Relaxed structures: P42/mnm ZnF2(110) on F-43m SiC(110)

2 cells of ZnF2(110) on 3 of SiC(110), with [001] along [1-10]; the film is strained by −1.5% and −1.8% in the plane and +1.3% along its normal. The learned potential PET-MAD placed the film on the substrate, for up to three pairs of terminations. DFT then relaxed up to 6 Å on each side of the interface, with the rest of the substrate held and the rest of the film rigid, and the same atoms of each slab alone.

The interface (36 C, 48 F, 36 Si and 24 Zn atoms), relaxed in r2SCAN+rVV10:
144
Lattice="3.0762 0 0 0 13.051 0 0 0 51.2" pbc="T T F"
C 3.074 1.129 6.671
C 3.074 5.479 6.671
C 3.074 9.83 6.671
Si 1.534 1.952 6.909
Si 1.534 6.303 6.909
Si 1.534 10.653 6.909
Si 3.075 0.003 8.14
Si 3.075 4.353 8.14
Si 3.075 8.703 8.14
C 1.536 3.291 8.178
C 1.536 7.641 8.178
C 1.536 11.992 8.178
C 3.075 1.084 9.722
Si 1.537 2.173 9.749
C 3.075 5.435 9.722
Si 1.537 6.523 9.749
C 3.075 9.785 9.722
Si 1.537 10.873 9.749
Si 3.075 0.003 11.263
C 1.536 3.267 11.267
Si 3.075 4.353 11.263
C 1.536 7.617 11.267
Si 3.075 8.703 11.263
C 1.536 11.967 11.267
C 0 1.088 12.802
Si 1.538 2.175 12.802
C 0 5.438 12.802
Si 1.538 6.526 12.802
C 0 9.788 12.802
Si 1.538 10.876 12.802
Si 0 0 14.34
C 1.538 3.263 14.34
Si 0 4.35 14.34
C 1.538 7.613 14.34
Si 0 8.701 14.34
C 1.538 11.963 14.34
C 0 1.088 15.878
Si 1.538 2.175 15.878
C 0 5.438 15.878
Si 1.538 6.526 15.878
C 0 9.788 15.878
Si 1.538 10.876 15.878
Si 0 0 17.416
C 1.538 3.263 17.416
Si 0 4.35 17.416
C 1.538 7.613 17.416
Si 0 8.701 17.416
C 1.538 11.963 17.416
C 0 5.434 18.946
C 0 1.096 18.96
Si 1.538 2.186 18.971
Si 1.538 6.527 18.954
C 0 9.793 18.961
Si 1.538 10.876 18.961
C 1.538 3.262 20.525
Si 0 4.358 20.486
C 1.538 7.603 20.483
Si 0 8.691 20.496
C 1.538 11.964 20.513
Si 0 13.049 20.478
C 0 5.435 22.007
C 0 1.141 22.059
Si 1.538 2.208 22.112
Si 1.538 6.534 22.068
C 0.001 9.797 22.06
Si 1.539 10.841 22.076
Si 0.001 12.847 23.285
Si 0 8.528 23.45
Si 3.076 4.317 23.467
C 1.538 7.636 23.512
C 1.539 12.007 23.567
C 1.538 3.308 23.668
F 3.076 5.366 24.731
F 3.075 9.473 24.981
Zn 1.536 2.804 25.681
F 1.535 0.662 25.975
Zn 3.073 12.493 26.293
Zn 1.537 9.243 26.386
F 1.536 7.309 26.536
Zn 3.075 5.968 26.581
F 1.535 11.223 26.573
F 1.537 4.702 26.766
F 3.073 2.592 26.971
F 3.075 9.294 27.693
F 3.073 12.742 28.334
F 3.074 6.242 28.522
F 1.535 1.658 29.546
Zn 3.073 2.908 29.57
F 1.535 4.16 29.584
Zn 1.536 6.192 29.749
Zn 3.074 9.442 29.694
F 1.536 10.74 29.67
Zn 1.535 12.704 29.652
F 1.536 8.176 29.788
F 3.074 6.184 31.011
F 3.074 12.71 31.011
F 3.074 2.911 31.707
F 3.074 9.436 31.707
F 1.535 0.938 33.035
Zn 1.536 2.916 33.036
F 1.536 4.895 33.037
Zn 3.074 6.179 33.036
F 1.535 7.463 33.035
Zn 1.536 9.442 33.036
F 1.536 11.42 33.037
Zn 3.074 12.705 33.036
F 3.074 2.921 34.365
F 3.074 9.447 34.365
F 3.074 6.174 35.061
F 3.074 12.699 35.061
F 1.536 1.632 36.391
Zn 3.074 2.916 36.39
F 1.535 4.2 36.39
Zn 1.536 6.179 36.39
F 1.536 8.158 36.391
Zn 3.074 9.442 36.39
F 1.535 10.726 36.39
Zn 1.536 12.705 36.39
F 3.074 6.184 37.719
F 3.074 12.71 37.719
F 3.074 2.911 38.416
F 3.074 9.436 38.416
Zn 1.537 2.917 39.698
F 1.536 4.889 39.722
Zn 1.537 9.443 39.698
F 1.536 11.415 39.722
F 1.536 0.946 39.754
Zn 3.074 6.178 39.791
F 1.536 7.472 39.754
Zn 3.074 12.704 39.791
F 3.074 2.934 41.034
F 3.074 9.46 41.034
F 3.074 6.151 41.8
F 3.074 12.676 41.8
Zn 0.001 2.914 42.998
Zn 0.001 9.439 42.998
F 1.539 1.688 43.19
F 1.539 8.214 43.19
F 1.537 4.127 43.261
Zn 1.538 6.17 43.256
F 1.537 10.652 43.261
Zn 1.538 12.696 43.256
F 0 6.198 44.418
F 0 12.724 44.418

The strained slab of P42/mnm ZnF2(110) alone (48 F and 24 Zn atoms), relaxed in r2SCAN+rVV10:
72
Lattice="3.0762 0 0 0 13.051 0 0 0 33.6" pbc="T T F"
F 3.076 2.925 7.095
F 3.075 9.449 7.098
F 1.539 5.027 8.209
F 1.54 11.552 8.203
Zn 1.539 2.978 8.257
Zn 1.538 9.504 8.26
F 1.539 0.937 8.38
F 1.538 7.464 8.38
Zn 0.001 6.23 8.521
Zn 0.002 12.755 8.518
F 3.075 3.026 9.713
F 3.074 9.555 9.715
F 3.074 6.169 10.482
F 3.074 12.693 10.48
F 1.536 1.655 11.737
Zn 3.073 2.951 11.722
F 1.535 8.18 11.737
Zn 3.073 9.478 11.723
F 1.535 4.237 11.814
Zn 1.536 6.207 11.817
F 1.535 10.762 11.813
Zn 1.536 12.734 11.817
F 3.074 6.218 13.098
F 3.074 12.743 13.098
F 3.074 2.945 13.794
F 3.074 9.47 13.794
F 1.535 0.972 15.123
Zn 1.536 2.95 15.123
F 1.536 4.929 15.124
Zn 3.074 6.213 15.123
F 1.535 7.497 15.123
Zn 1.536 9.476 15.123
F 1.536 11.454 15.124
Zn 3.074 12.738 15.123
F 3.074 2.955 16.452
F 3.074 9.481 16.452
F 3.074 6.207 17.148
F 3.074 12.733 17.148
F 1.536 1.666 18.479
Zn 3.074 2.95 18.477
F 1.535 4.234 18.477
Zn 1.536 6.213 18.477
F 1.536 8.191 18.479
Zn 3.074 9.476 18.477
F 1.535 10.76 18.477
Zn 1.536 12.738 18.477
F 3.074 6.218 19.807
F 3.074 12.743 19.807
F 3.074 2.945 20.503
F 3.074 9.47 20.503
F 1.536 0.98 21.842
Zn 1.537 2.951 21.785
F 1.536 4.923 21.809
F 1.536 7.505 21.842
Zn 1.537 9.476 21.785
F 1.536 11.448 21.809
Zn 3.074 6.212 21.878
Zn 3.074 12.737 21.878
F 3.074 2.968 23.121
F 3.074 9.493 23.121
F 3.074 6.184 23.888
F 3.074 12.71 23.888
Zn 0.001 2.947 25.085
Zn 0.001 9.473 25.085
F 1.539 1.722 25.277
F 1.537 4.16 25.348
Zn 1.538 6.204 25.343
F 1.539 8.248 25.277
F 1.537 10.686 25.348
Zn 1.538 12.73 25.343
F 0 6.232 26.505
F 0 12.758 26.505
